Relaxed structures from a DFT study of these cases:
- a 2-atom Ni cluster on hydroxylated α-Al2O3(0001), with 15.3 bridging OH per nm²
- a single Ni adatom on hydroxylated α-Al2O3(0001), with 15.3 bridging OH per nm²
- a 3-atom Ni cluster on hydroxylated α-Al2O3(0001), with 15.3 bridging OH per nm²
- a 4-atom Ni cluster on hydroxylated α-Al2O3(0001), with 15.3 bridging OH per nm²
- a 5-atom Ni cluster on hydroxylated α-Al2O3(0001), with 15.3 bridging OH per nm²
- a 6-atom Ni cluster on hydroxylated α-Al2O3(0001), with 15.3 bridging OH per nm²

They can include metastable forms and reference structures, such as a clean host or a free molecule. Learned potentials proposed many of the starting structures, and made any amorphous part.

A slab (Al49H21Ni5O84, net moment 6 μB), relaxed in PBEsol with the first 35 atoms held:
159
Lattice="12.5758 0 0 -6.2879 10.891 0 0 0 26" pbc="T T F"
Al 0.001 0 2
Al 8.085 1.556 2
Al 3.594 3.112 2
Al -0.897 4.668 2
Al 7.187 6.224 2
Al 2.696 7.78 2
Al -1.796 9.336 2
O 11.002 0.59 2.137
O 1.299 1.069 2.137
O 3.871 1.453 2.137
O 6.511 2.146 2.137
O 9.383 2.625 2.137
O -0.621 3.009 2.137
O 2.019 3.702 2.137
O 4.892 4.181 2.137
O 7.464 4.565 2.137
O -2.472 5.258 2.137
O 0.401 5.737 2.137
O 2.972 6.121 2.137
O 5.612 6.814 2.137
O -4.091 7.293 2.137
O -1.519 7.677 2.137
O 1.121 8.369 2.137
O 3.994 8.848 2.137
O 6.565 9.233 2.137
O -3.37 9.925 2.137
O -0.498 10.404 2.137
O 2.074 10.788 2.137
Al 5.39 1.038 3.002
Al 0.899 2.594 3.002
Al 8.984 4.149 3.002
Al 4.492 5.705 3.002
Al 0.001 7.261 3.002
Al -4.49 8.817 3.002
Al 3.594 10.373 3.002
Al 2.694 0.518 3.294
Al 10.783 2.075 3.291
Al 6.287 3.633 3.291
Al 1.797 5.188 3.294
Al -2.693 6.743 3.294
Al 5.39 8.299 3.294
Al 0.898 9.851 3.292
O 4.274 0.068 4.292
O 6.784 0.558 4.287
O 9.6 0.933 4.283
O -0.217 1.623 4.289
O 2.297 2.11 4.288
O 5.107 2.488 4.292
O 7.869 3.182 4.286
O 10.384 3.672 4.285
O 0.62 4.044 4.287
O 3.377 4.735 4.291
O 5.89 5.223 4.29
O 8.702 5.6 4.289
O -1.114 6.291 4.291
O 1.398 6.782 4.287
O 4.21 7.156 4.288
O 6.968 7.845 4.29
O -3.095 8.335 4.291
O -0.283 8.715 4.291
O 2.476 9.404 4.291
O 4.989 9.893 4.287
O -4.773 10.266 4.289
Al 8.088 1.556 5.137
Al 3.587 3.11 5.167
Al -0.889 4.667 5.168
Al 7.187 6.225 5.168
Al 2.695 7.777 5.169
Al -1.8 9.333 5.171
Al -6.287 10.889 5.168
Al 5.381 1.041 5.618
Al 0.898 2.592 5.627
Al 8.995 4.158 5.613
Al 4.484 5.709 5.625
Al -0.003 7.258 5.627
Al -4.499 8.815 5.631
Al 3.594 10.37 5.624
O 8.35 0.125 6.471
O 11.181 0.482 6.485
O 1.108 0.958 6.482
O 3.867 1.665 6.495
O 6.711 2.055 6.479
O 9.219 2.522 6.469
O -0.616 3.237 6.482
O 2.211 3.584 6.485
O 4.704 4.064 6.481
O 7.47 4.785 6.48
O -2.281 5.148 6.484
O 0.223 5.629 6.485
O 2.969 6.348 6.484
O 5.796 6.695 6.489
O 8.297 7.181 6.489
O -1.518 7.904 6.488
O 1.298 8.26 6.486
O 3.802 8.742 6.484
O 6.551 9.452 6.478
O -3.187 9.809 6.494
O -0.694 10.312 6.495
Al 2.671 0.504 7.422
Al 10.811 2.08 7.432
Al 6.284 3.651 7.371
Al 1.812 5.182 7.421
Al -2.689 6.734 7.416
Al 5.383 8.293 7.422
Al 0.883 9.848 7.403
Al 8.145 1.576 7.687
Al 12.533 0.015 7.756
Al 3.584 3.112 7.757
Al -0.905 4.692 7.756
Al 7.16 6.245 7.763
Al 2.662 7.819 7.76
Al -1.827 9.342 7.765
H 6.101 1.138 8.483
O 6.899 0.54 8.61
O 9.621 1.083 8.589
O 2.435 1.996 8.633
O 5.173 2.573 8.587
O 7.761 3.153 8.63
O -2.059 3.564 8.621
H 8.506 3.821 8.566
O 0.636 4.197 8.598
O 6.013 5.085 8.608
O 8.707 5.727 8.592
O 1.537 6.669 8.637
O 4.2 7.317 8.605
O -2.96 8.193 8.638
O -0.278 8.921 8.621
O 2.244 9.375 8.633
O 5.106 9.775 8.63
O -4.802 10.398 8.586
O -0.407 1.554 8.652
H 0.361 2.173 8.665
O 3.194 4.642 8.654
H 3.955 5.271 8.675
O -1.313 6.215 8.659
H -0.547 6.836 8.69
O 6.754 7.765 8.664
H 7.509 8.401 8.682
H 3.009 9.999 8.676
O -2.328 10.811 8.704
H 4.577 0.581 9.055
H 9.631 1.295 9.545
H 2.722 1.771 9.533
H -1.754 3.272 9.496
H 0.799 4.457 9.515
H 6.264 4.795 9.508
H 8.878 5.982 9.51
H 1.928 6.397 9.484
H 4.373 7.588 9.518
H -2.548 7.912 9.472
H -0.098 9.229 9.531
H 5.482 9.511 9.485
H -4.578 10.614 9.502
H 5.37 2.762 9.55
Ni 7.134 0.472 10.525
Ni 7.532 2.778 10.529
Ni 5.92 1.875 11.865
Ni 8.131 1.436 12.29
Ni 0.263 10.718 12.574

A slab (Al49H21Ni5O84, net moment 6 μB), relaxed in rev-vdW-DF2 with the first 35 atoms held:
159
Lattice="12.5758 0 0 -6.2879 10.891 0 0 0 26" pbc="T T F"
Al 0.001 0 2
Al 8.085 1.556 2
Al 3.594 3.112 2
Al -0.897 4.668 2
Al 7.187 6.224 2
Al 2.696 7.78 2
Al -1.796 9.336 2
O 11.002 0.59 2.137
O 1.299 1.069 2.137
O 3.871 1.453 2.137
O 6.511 2.146 2.137
O 9.383 2.625 2.137
O -0.621 3.009 2.137
O 2.019 3.702 2.137
O 4.892 4.181 2.137
O 7.464 4.565 2.137
O -2.472 5.258 2.137
O 0.401 5.737 2.137
O 2.972 6.121 2.137
O 5.612 6.814 2.137
O -4.091 7.293 2.137
O -1.519 7.677 2.137
O 1.121 8.369 2.137
O 3.994 8.848 2.137
O 6.565 9.233 2.137
O -3.37 9.925 2.137
O -0.498 10.404 2.137
O 2.074 10.788 2.137
Al 5.39 1.038 3.002
Al 0.899 2.594 3.002
Al 8.984 4.149 3.002
Al 4.492 5.705 3.002
Al 0.001 7.261 3.002
Al -4.49 8.817 3.002
Al 3.594 10.373 3.002
Al 2.694 0.518 3.302
Al 10.783 2.075 3.299
Al 6.287 3.633 3.299
Al 1.797 5.188 3.302
Al -2.693 6.743 3.302
Al 5.39 8.298 3.302
Al 0.898 9.851 3.3
O 4.273 0.066 4.302
O 6.786 0.558 4.297
O 9.6 0.934 4.293
O -0.217 1.622 4.299
O 2.299 2.11 4.298
O 5.107 2.489 4.303
O 7.868 3.18 4.295
O 10.385 3.671 4.296
O 0.619 4.045 4.297
O 3.376 4.734 4.3
O 5.892 5.223 4.3
O 8.701 5.601 4.299
O -1.114 6.29 4.301
O 1.399 6.782 4.297
O 4.209 7.157 4.299
O 6.968 7.844 4.3
O -3.093 8.335 4.3
O -0.284 8.716 4.301
O 2.476 9.402 4.301
O 4.991 9.893 4.297
O -4.772 10.267 4.3
Al 8.087 1.556 5.153
Al 3.588 3.111 5.181
Al -0.889 4.666 5.183
Al 7.187 6.225 5.183
Al 2.696 7.777 5.184
Al -1.8 9.332 5.185
Al -6.286 10.889 5.182
Al 5.381 1.04 5.635
Al 0.899 2.591 5.644
Al 8.994 4.157 5.63
Al 4.485 5.709 5.642
Al -0.003 7.257 5.643
Al -4.498 8.815 5.649
Al 3.596 10.369 5.639
O 8.352 0.122 6.491
O 11.182 0.483 6.503
O 1.111 0.959 6.504
O 3.867 1.664 6.516
O 6.708 2.053 6.502
O 9.217 2.522 6.492
O -0.617 3.234 6.503
O 2.21 3.586 6.506
O 4.706 4.066 6.501
O 7.469 4.781 6.502
O -2.282 5.147 6.506
O 0.225 5.629 6.506
O 2.97 6.345 6.506
O 5.795 6.696 6.51
O 8.3 7.181 6.51
O -1.519 7.901 6.508
O 1.298 8.261 6.505
O 3.805 8.741 6.505
O 6.553 9.45 6.501
O -3.187 9.811 6.516
O -0.691 10.311 6.516
Al 6.285 3.649 7.402
Al 1.812 5.182 7.449
Al -2.689 6.733 7.445
Al 5.385 8.292 7.449
Al 0.887 9.846 7.426
Al 2.673 0.506 7.451
Al 10.81 2.078 7.454
Al 8.141 1.574 7.716
Al 12.535 0.015 7.782
Al 3.583 3.113 7.781
Al -0.904 4.691 7.783
Al 7.163 6.245 7.789
Al 2.665 7.817 7.787
Al -1.824 9.34 7.791
H 6.097 1.102 8.522
O 6.906 0.53 8.643
O 9.622 1.083 8.614
O 5.165 2.584 8.618
O 10.516 3.565 8.649
H 8.498 3.799 8.614
O 0.637 4.198 8.629
O 6.015 5.09 8.639
O 8.707 5.73 8.625
O 4.202 7.316 8.635
O -0.275 8.914 8.643
O -4.801 10.403 8.62
O -0.409 1.55 8.683
O 2.433 2.001 8.663
H 0.356 2.167 8.71
O 7.752 3.139 8.672
O 3.193 4.64 8.686
H 3.949 5.268 8.72
O -1.311 6.211 8.691
O 1.534 6.674 8.665
H -0.549 6.832 8.733
O 6.756 7.761 8.696
O -2.962 8.197 8.666
H 7.51 8.394 8.728
O 2.249 9.371 8.663
O 5.103 9.78 8.657
H 3.014 9.989 8.711
O -2.321 10.807 8.734
H 4.567 0.563 9.132
H -1.778 3.298 9.539
H 6.254 4.832 9.549
H 8.877 5.963 9.55
H 1.882 6.428 9.536
H -2.591 7.946 9.528
H 5.437 9.541 9.535
H -4.593 10.606 9.542
H 9.67 1.279 9.569
H 2.692 1.797 9.575
H 5.331 2.787 9.576
H 0.799 4.433 9.553
H 4.374 7.56 9.556
H -0.097 9.183 9.564
Ni 7.134 0.432 10.588
Ni 7.534 2.768 10.619
Ni 5.887 1.832 11.94
Ni 8.129 1.389 12.391
Ni 0.245 10.639 12.649

A slab (Al49H21Ni6O84, net moment 6 μB), relaxed in r2SCAN+rVV10 with the first 35 atoms held:
160
Lattice="12.5758 0 0 -6.2879 10.891 0 0 0 26" pbc="T T F"
Al 0.001 0 2
Al 8.085 1.556 2
Al 3.594 3.112 2
Al -0.897 4.668 2
Al 7.187 6.224 2
Al 2.696 7.78 2
Al -1.796 9.336 2
O 11.002 0.59 2.137
O 1.299 1.069 2.137
O 3.871 1.453 2.137
O 6.511 2.146 2.137
O 9.383 2.625 2.137
O -0.621 3.009 2.137
O 2.019 3.702 2.137
O 4.892 4.181 2.137
O 7.464 4.565 2.137
O -2.472 5.258 2.137
O 0.401 5.737 2.137
O 2.972 6.121 2.137
O 5.612 6.814 2.137
O -4.091 7.293 2.137
O -1.519 7.677 2.137
O 1.121 8.369 2.137
O 3.994 8.848 2.137
O 6.565 9.233 2.137
O -3.37 9.925 2.137
O -0.498 10.404 2.137
O 2.074 10.788 2.137
Al 5.39 1.038 3.002
Al 0.899 2.594 3.002
Al 8.984 4.149 3.002
Al 4.492 5.705 3.002
Al 0.001 7.261 3.002
Al -4.49 8.817 3.002
Al 3.594 10.373 3.002
Al 2.694 0.518 3.282
Al 10.782 2.074 3.28
Al 6.289 3.631 3.279
Al 1.796 5.187 3.28
Al -2.693 6.744 3.28
Al 5.391 8.3 3.281
Al 0.898 9.853 3.278
O 4.274 0.068 4.282
O 6.787 0.559 4.275
O 9.6 0.932 4.275
O -0.214 1.622 4.283
O 2.297 2.115 4.283
O 5.107 2.492 4.282
O 7.868 3.178 4.282
O 10.383 3.671 4.278
O 0.618 4.043 4.282
O 3.38 4.73 4.279
O 5.892 5.229 4.284
O 8.7 5.6 4.282
O -1.116 6.289 4.279
O 1.396 6.781 4.271
O 4.212 7.153 4.282
O 6.969 7.845 4.285
O -3.095 8.339 4.281
O -0.287 8.712 4.275
O 2.478 9.401 4.272
O 4.996 9.894 4.278
O -4.776 10.268 4.284
Al 8.089 1.55 5.146
Al 3.592 3.111 5.149
Al 2.688 7.779 5.146
Al 0.001 0.002 5.163
Al -0.896 4.667 5.154
Al 7.192 6.225 5.15
Al -1.796 9.333 5.158
Al 5.385 1.028 5.608
Al 0.898 2.591 5.62
Al 8.989 4.146 5.612
Al 4.49 5.716 5.608
Al -0.008 7.265 5.608
Al -4.49 8.824 5.616
Al 3.592 10.372 5.608
O 2.954 6.326 6.446
O 3.8 8.735 6.438
O 8.358 0.117 6.454
O 11.192 0.475 6.463
O 1.116 0.962 6.478
O 3.873 1.685 6.467
O 6.697 2.024 6.458
O 9.201 2.511 6.459
O -0.62 3.232 6.469
O 2.209 3.595 6.481
O 4.712 4.094 6.479
O 7.462 4.785 6.471
O -2.289 5.146 6.467
O 0.206 5.631 6.457
O 5.816 6.696 6.493
O 8.302 7.193 6.477
O -1.523 7.903 6.461
O 1.303 8.255 6.452
O 6.564 9.445 6.48
O -3.186 9.82 6.472
O -0.682 10.296 6.463
Al 6.296 3.596 7.345
Al 2.699 0.521 7.413
Al 10.787 2.065 7.395
Al 1.764 5.194 7.384
Al -2.671 6.75 7.408
Al 5.363 8.305 7.382
Al 0.901 9.844 7.394
Al 12.553 0.012 7.748
Al 8.072 1.547 7.718
Al 3.59 3.122 7.719
Al -0.926 4.683 7.728
Al 7.205 6.252 7.718
Al 2.67 7.794 7.714
Al -1.812 9.363 7.733
H 3.88 5.385 8.513
O 4.231 7.288 8.485
O 6.93 0.444 8.595
O 9.611 1.092 8.563
O -0.428 1.538 8.633
O 2.461 2.022 8.623
O 5.138 2.701 8.576
O 7.715 3.099 8.598
H 8.534 3.632 8.583
O 10.515 3.554 8.6
O 0.62 4.222 8.582
O 3.202 4.683 8.633
O 8.736 5.785 8.568
O -1.306 6.212 8.622
O 1.547 6.669 8.594
O -2.946 8.236 8.605
H 7.556 8.425 8.64
O -0.272 8.877 8.563
O 2.272 9.315 8.605
O 5.11 9.768 8.572
H 3.028 9.926 8.644
O -4.765 10.438 8.584
O -2.214 10.886 8.627
H 4.828 0.606 8.677
H 0.323 2.155 8.681
O 6.209 5.074 8.736
H -0.546 6.818 8.655
O 6.811 7.788 8.683
H 6.913 4.541 9.175
H 7.259 0.189 9.461
H 9.777 1.296 9.483
H 2.809 1.766 9.482
H 5.233 3.021 9.486
H -1.727 3.299 9.463
H 0.744 4.525 9.486
H 8.855 5.984 9.5
H 1.883 6.507 9.495
H 4.333 7.367 9.471
H -2.627 7.98 9.474
H -0.082 9.066 9.482
H 5.217 9.515 9.499
H -4.61 10.647 9.506
Ni 5.612 5.352 10.616
Ni 6.278 7.583 10.634
Ni 3.313 4.946 10.653
Ni 4.273 6.847 11.602
Ni 4.631 4.737 12.559
Ni 6.339 6.289 12.566

A slab (Al49H21Ni6O84, net moment 6 μB), relaxed in r2SCAN+rVV10 with the first 35 atoms held:
160
Lattice="12.5758 0 0 -6.2879 10.891 0 0 0 26" pbc="T T F"
Al 0.001 0 2
Al 8.085 1.556 2
Al 3.594 3.112 2
Al -0.897 4.668 2
Al 7.187 6.224 2
Al 2.696 7.78 2
Al -1.796 9.336 2
O 11.002 0.59 2.137
O 1.299 1.069 2.137
O 3.871 1.453 2.137
O 6.511 2.146 2.137
O 9.383 2.625 2.137
O -0.621 3.009 2.137
O 2.019 3.702 2.137
O 4.892 4.181 2.137
O 7.464 4.565 2.137
O -2.472 5.258 2.137
O 0.401 5.737 2.137
O 2.972 6.121 2.137
O 5.612 6.814 2.137
O -4.091 7.293 2.137
O -1.519 7.677 2.137
O 1.121 8.369 2.137
O 3.994 8.848 2.137
O 6.565 9.233 2.137
O -3.37 9.925 2.137
O -0.498 10.404 2.137
O 2.074 10.788 2.137
Al 5.39 1.038 3.002
Al 0.899 2.594 3.002
Al 8.984 4.149 3.002
Al 4.492 5.705 3.002
Al 0.001 7.261 3.002
Al -4.49 8.817 3.002
Al 3.594 10.373 3.002
Al 2.695 0.52 3.28
Al 10.779 2.074 3.282
Al 6.289 3.629 3.283
Al 1.799 5.186 3.282
Al -2.693 6.742 3.278
Al 5.389 8.299 3.28
Al 0.9 9.855 3.281
O 4.279 0.067 4.275
O 6.789 0.559 4.28
O 9.595 0.933 4.28
O -0.216 1.622 4.279
O 2.3 2.115 4.28
O 5.105 2.488 4.283
O 7.87 3.175 4.281
O 10.382 3.673 4.28
O 0.616 4.045 4.281
O 3.379 4.732 4.283
O 5.89 5.228 4.279
O 8.702 5.599 4.278
O -1.111 6.285 4.278
O 1.4 6.78 4.281
O 4.208 7.155 4.282
O 6.968 7.844 4.272
O -3.093 8.34 4.273
O -0.283 8.711 4.276
O 2.479 9.4 4.28
O 4.99 9.895 4.276
O -4.778 10.268 4.278
Al 7.188 6.225 5.138
Al -1.794 9.337 5.138
Al 12.57 0 5.154
Al 8.085 1.554 5.16
Al 3.595 3.111 5.161
Al -0.895 4.666 5.15
Al 2.697 7.779 5.155
Al 5.391 1.036 5.613
Al 0.898 2.594 5.612
Al 8.984 4.145 5.614
Al 4.491 5.703 5.618
Al 0.005 7.259 5.608
Al -4.494 8.827 5.602
Al 3.587 10.376 5.613
O 8.284 7.185 6.44
O -1.525 7.882 6.447
O -3.171 9.83 6.448
O 8.36 0.121 6.471
O 11.185 0.474 6.468
O 1.105 0.959 6.457
O 3.874 1.666 6.481
O 6.694 2.03 6.473
O 9.199 2.519 6.471
O -0.622 3.233 6.465
O 2.209 3.587 6.469
O 4.709 4.073 6.476
O 7.458 4.782 6.454
O -2.28 5.149 6.478
O 0.214 5.633 6.481
O 2.977 6.344 6.473
O 5.796 6.704 6.483
O 1.309 8.253 6.467
O 3.806 8.744 6.464
O 6.558 9.444 6.46
O -0.684 10.294 6.471
Al 2.677 0.521 7.379
Al 10.779 2.069 7.399
Al 6.292 3.622 7.404
Al 1.81 5.182 7.403
Al -2.719 6.743 7.37
Al 5.375 8.306 7.381
Al 0.908 9.846 7.41
Al 12.558 0.02 7.732
Al 8.063 1.571 7.737
Al 3.578 3.126 7.741
Al -0.906 4.667 7.718
Al 7.179 6.208 7.696
Al 2.679 7.797 7.728
Al -1.801 9.325 7.69
O 8.722 5.773 8.543
O -2.981 8.234 8.5
H 7.601 8.395 8.485
O -0.273 8.857 8.539
O -4.75 10.443 8.522
O 6.922 0.44 8.606
H 4.885 0.595 8.624
O 9.606 1.102 8.574
O -0.428 1.542 8.619
O 2.435 1.993 8.581
O 5.119 2.653 8.58
O 7.662 3.097 8.625
O -2.041 3.57 8.616
O 0.631 4.209 8.57
O 3.172 4.648 8.634
O 6.053 5.124 8.622
O 1.548 6.669 8.606
H -0.514 6.857 8.578
O 4.232 7.339 8.586
O 6.842 7.784 8.621
O 2.279 9.318 8.625
O 5.154 9.773 8.607
H 0.329 2.15 8.652
H 8.411 3.715 8.675
H 3.924 5.262 8.685
O -1.264 6.228 8.66
H 3.025 9.94 8.659
O -2.166 10.869 8.665
H 7.231 0.163 9.473
H 9.771 1.321 9.491
H 2.617 1.749 9.492
H 5.281 2.886 9.495
H -1.696 3.292 9.468
H 0.816 4.397 9.49
H 6.43 4.865 9.469
H 8.815 6.048 9.484
H 1.875 6.423 9.474
H 4.332 7.634 9.494
H -2.885 8.096 9.466
H -0.219 8.961 9.496
H 5.47 9.58 9.499
H -4.561 10.346 9.475
Ni -1.737 6.43 10.595
Ni 6.975 7.721 10.601
Ni -2.47 10.393 10.59
Ni -3.665 6.931 11.617
Ni -1.939 8.445 11.642
Ni -4.103 9.217 11.579

A slab (Al49H21Ni6O84, net moment 6 μB), relaxed in r2SCAN+rVV10 with the first 35 atoms held:
160
Lattice="12.5758 0 0 -6.2879 10.891 0 0 0 26" pbc="T T F"
Al 0.001 0 2
Al 8.085 1.556 2
Al 3.594 3.112 2
Al -0.897 4.668 2
Al 7.187 6.224 2
Al 2.696 7.78 2
Al -1.796 9.336 2
O 11.002 0.59 2.137
O 1.299 1.069 2.137
O 3.871 1.453 2.137
O 6.511 2.146 2.137
O 9.383 2.625 2.137
O -0.621 3.009 2.137
O 2.019 3.702 2.137
O 4.892 4.181 2.137
O 7.464 4.565 2.137
O -2.472 5.258 2.137
O 0.401 5.737 2.137
O 2.972 6.121 2.137
O 5.612 6.814 2.137
O -4.091 7.293 2.137
O -1.519 7.677 2.137
O 1.121 8.369 2.137
O 3.994 8.848 2.137
O 6.565 9.233 2.137
O -3.37 9.925 2.137
O -0.498 10.404 2.137
O 2.074 10.788 2.137
Al 5.39 1.038 3.002
Al 0.899 2.594 3.002
Al 8.984 4.149 3.002
Al 4.492 5.705 3.002
Al 0.001 7.261 3.002
Al -4.49 8.817 3.002
Al 3.594 10.373 3.002
Al 2.694 0.52 3.279
Al 10.779 2.074 3.283
Al 6.29 3.631 3.283
Al 1.798 5.186 3.281
Al -2.695 6.741 3.28
Al 5.391 8.298 3.281
Al 0.9 9.855 3.279
O 4.273 0.068 4.271
O 6.79 0.559 4.278
O 9.597 0.932 4.282
O -0.217 1.622 4.282
O 2.298 2.115 4.28
O 5.104 2.487 4.28
O 7.871 3.177 4.283
O 10.382 3.672 4.283
O 0.615 4.043 4.279
O 3.378 4.732 4.28
O 5.892 5.225 4.279
O 8.702 5.599 4.281
O -1.113 6.286 4.277
O 1.399 6.782 4.278
O 4.209 7.156 4.28
O 6.97 7.845 4.279
O -3.095 8.341 4.274
O -0.282 8.711 4.274
O 2.483 9.401 4.278
O 4.992 9.894 4.281
O -4.777 10.269 4.28
Al -0.895 4.668 5.148
Al 2.699 7.778 5.146
Al -1.797 9.337 5.13
Al 12.574 0 5.155
Al 8.086 1.556 5.16
Al 3.592 3.112 5.156
Al 7.187 6.222 5.154
Al 5.388 1.044 5.604
Al 0.897 2.595 5.612
Al 8.982 4.146 5.619
Al 4.492 5.701 5.617
Al 0.006 7.259 5.606
Al -4.498 8.821 5.611
Al 3.593 10.371 5.613
O -1.532 7.883 6.438
O -0.699 10.294 6.441
O 8.363 0.108 6.475
O 11.184 0.475 6.473
O 1.107 0.963 6.464
O 3.87 1.664 6.474
O 6.7 2.032 6.462
O 9.199 2.514 6.475
O -0.625 3.229 6.467
O 2.205 3.586 6.468
O 4.71 4.067 6.467
O 7.469 4.787 6.473
O -2.287 5.149 6.487
O 0.211 5.626 6.466
O 2.968 6.338 6.46
O 5.799 6.697 6.468
O 8.292 7.186 6.456
O 1.323 8.273 6.451
O 3.811 8.743 6.48
O 6.565 9.457 6.47
O -3.185 9.827 6.465
Al 2.676 0.524 7.381
Al 10.777 2.067 7.404
Al 6.297 3.623 7.4
Al 1.805 5.176 7.415
Al -2.72 6.749 7.38
Al 5.403 8.291 7.404
Al 0.879 9.854 7.368
Al 12.553 0.016 7.73
Al 8.061 1.562 7.743
Al 3.582 3.132 7.73
Al -0.907 4.662 7.71
Al 7.167 6.234 7.73
Al 2.695 7.773 7.706
Al -1.809 9.324 7.681
O 1.527 6.685 8.541
H -0.503 6.867 8.495
O -0.263 8.858 8.486
O 6.911 0.425 8.553
H 4.884 0.615 8.562
O 9.606 1.091 8.578
O -0.423 1.54 8.625
O 2.445 1.994 8.591
O 5.12 2.64 8.567
O 7.66 3.085 8.633
O -2.041 3.569 8.62
O 0.621 4.216 8.584
O 3.167 4.641 8.625
O 6.044 5.104 8.61
O 8.72 5.794 8.595
O -1.25 6.24 8.626
O 4.226 7.313 8.56
O 6.771 7.76 8.623
O -2.95 8.233 8.557
O 5.14 9.777 8.614
H 3.07 9.945 8.636
O -4.756 10.446 8.576
O -2.157 10.88 8.649
H 0.325 2.16 8.656
H 8.414 3.697 8.686
H 3.901 5.273 8.685
H 7.53 8.368 8.658
O 2.321 9.312 8.675
H 6.983 0.175 9.491
H 9.749 1.308 9.499
H 2.712 1.792 9.491
H 5.295 2.847 9.486
H -1.681 3.29 9.467
H 0.795 4.465 9.495
H 6.397 4.839 9.462
H 8.821 6.131 9.492
H 1.532 6.628 9.507
H 4.384 7.464 9.492
H -2.677 8.088 9.492
H -0.162 8.962 9.456
H 5.486 9.505 9.468
H -4.638 10.674 9.501
Ni -1.302 6.387 10.6
Ni 1.787 9.085 10.594
Ni -2.024 10.375 10.587
Ni 0.379 7.662 11.599
Ni -1.816 8.409 11.626
Ni -0.062 9.91 11.639

A slab (Al49H21Ni6O84, net moment 6 μB), relaxed in r2SCAN+rVV10 with the first 35 atoms held:
160
Lattice="12.5758 0 0 -6.2879 10.891 0 0 0 26" pbc="T T F"
Al 0.001 0 2
Al 8.085 1.556 2
Al 3.594 3.112 2
Al -0.897 4.668 2
Al 7.187 6.224 2
Al 2.696 7.78 2
Al -1.796 9.336 2
O 11.002 0.59 2.137
O 1.299 1.069 2.137
O 3.871 1.453 2.137
O 6.511 2.146 2.137
O 9.383 2.625 2.137
O -0.621 3.009 2.137
O 2.019 3.702 2.137
O 4.892 4.181 2.137
O 7.464 4.565 2.137
O -2.472 5.258 2.137
O 0.401 5.737 2.137
O 2.972 6.121 2.137
O 5.612 6.814 2.137
O -4.091 7.293 2.137
O -1.519 7.677 2.137
O 1.121 8.369 2.137
O 3.994 8.848 2.137
O 6.565 9.233 2.137
O -3.37 9.925 2.137
O -0.498 10.404 2.137
O 2.074 10.788 2.137
Al 5.39 1.038 3.002
Al 0.899 2.594 3.002
Al 8.984 4.149 3.002
Al 4.492 5.705 3.002
Al 0.001 7.261 3.002
Al -4.49 8.817 3.002
Al 3.594 10.373 3.002
Al 2.696 0.521 3.281
Al 10.78 2.074 3.279
Al 6.288 3.63 3.283
Al 1.799 5.186 3.281
Al -2.694 6.742 3.28
Al 5.389 8.299 3.281
Al 0.9 9.855 3.281
O 4.274 0.065 4.285
O 6.786 0.56 4.28
O 9.594 0.933 4.275
O -0.217 1.622 4.271
O 2.301 2.115 4.277
O 5.104 2.489 4.284
O 7.867 3.179 4.282
O 10.381 3.671 4.274
O 0.617 4.044 4.275
O 3.38 4.734 4.283
O 5.891 5.227 4.282
O 8.7 5.604 4.282
O -1.114 6.289 4.282
O 1.4 6.782 4.278
O 4.211 7.155 4.282
O 6.973 7.842 4.278
O -3.091 8.34 4.284
O -0.283 8.712 4.282
O 2.477 9.4 4.278
O 4.99 9.893 4.27
O -4.771 10.265 4.282
Al 12.57 0 5.145
Al -0.893 4.662 5.146
Al 7.185 6.224 5.148
Al -1.791 9.336 5.15
Al 8.085 1.554 5.157
Al 3.593 3.113 5.162
Al 2.697 7.779 5.153
Al 5.391 1.045 5.616
Al 0.897 2.593 5.608
Al 8.978 4.14 5.608
Al 4.491 5.703 5.62
Al 0.007 7.257 5.612
Al -4.494 8.828 5.608
Al 3.586 10.377 5.609
O 1.105 0.956 6.437
O 6.548 9.438 6.446
O 8.358 0.124 6.461
O 11.184 0.477 6.451
O 3.869 1.666 6.48
O 6.695 2.04 6.472
O 9.198 2.517 6.463
O -0.625 3.229 6.454
O 2.209 3.587 6.462
O 4.709 4.074 6.478
O 7.467 4.797 6.467
O -2.287 5.136 6.458
O 0.218 5.623 6.46
O 2.973 6.344 6.469
O 5.803 6.707 6.48
O 8.305 7.206 6.478
O -1.52 7.896 6.47
O 1.305 8.258 6.467
O 3.799 8.743 6.457
O -3.167 9.808 6.492
O -0.681 10.304 6.478
Al -2.688 6.71 7.341
Al 2.667 0.525 7.38
Al 10.782 2.065 7.392
Al 6.292 3.633 7.41
Al 1.805 5.177 7.393
Al 5.358 8.307 7.382
Al 0.922 9.861 7.405
Al 12.551 0.015 7.712
Al 8.069 1.585 7.733
Al 3.571 3.123 7.747
Al -0.911 4.66 7.718
Al 7.183 6.234 7.718
Al 2.668 7.795 7.727
Al -1.778 9.363 7.717
H 7.473 8.498 8.509
O -4.752 10.4 8.483
O 6.935 0.457 8.603
H 4.859 0.644 8.637
O 9.609 1.099 8.56
O -0.423 1.535 8.604
O 2.415 1.989 8.569
H 0.331 2.147 8.642
O 5.116 2.659 8.581
O 7.666 3.107 8.625
O -2.054 3.557 8.592
O 0.628 4.203 8.56
O 3.164 4.649 8.632
O 6.055 5.135 8.621
O 8.731 5.813 8.573
O -1.266 6.211 8.599
H -0.447 6.742 8.582
O 1.532 6.667 8.597
O 4.214 7.334 8.58
O 6.796 7.798 8.632
O -0.246 8.897 8.565
O 2.286 9.323 8.62
O 5.14 9.782 8.592
O 4.115 0.007 8.681
H 8.421 3.717 8.674
H 3.914 5.265 8.68
O -2.773 8.182 8.735
H 3.046 9.929 8.653
H -2.067 7.641 9.163
H 7.254 0.2 9.472
H 9.806 1.275 9.479
H 2.52 1.733 9.495
H 5.273 2.865 9.504
H -1.735 3.307 9.462
H 0.798 4.399 9.481
H 6.405 4.874 9.478
H 8.826 6.134 9.482
H 1.86 6.413 9.463
H 4.34 7.633 9.485
H -0.123 9.087 9.497
H 5.479 9.617 9.49
H -4.644 10.472 9.469
Ni -3.353 8.444 10.626
Ni -2.698 10.683 10.633
Ni 6.918 8.059 10.653
Ni -4.698 9.958 11.586
Ni -4.345 7.854 12.571
Ni -2.637 9.398 12.576
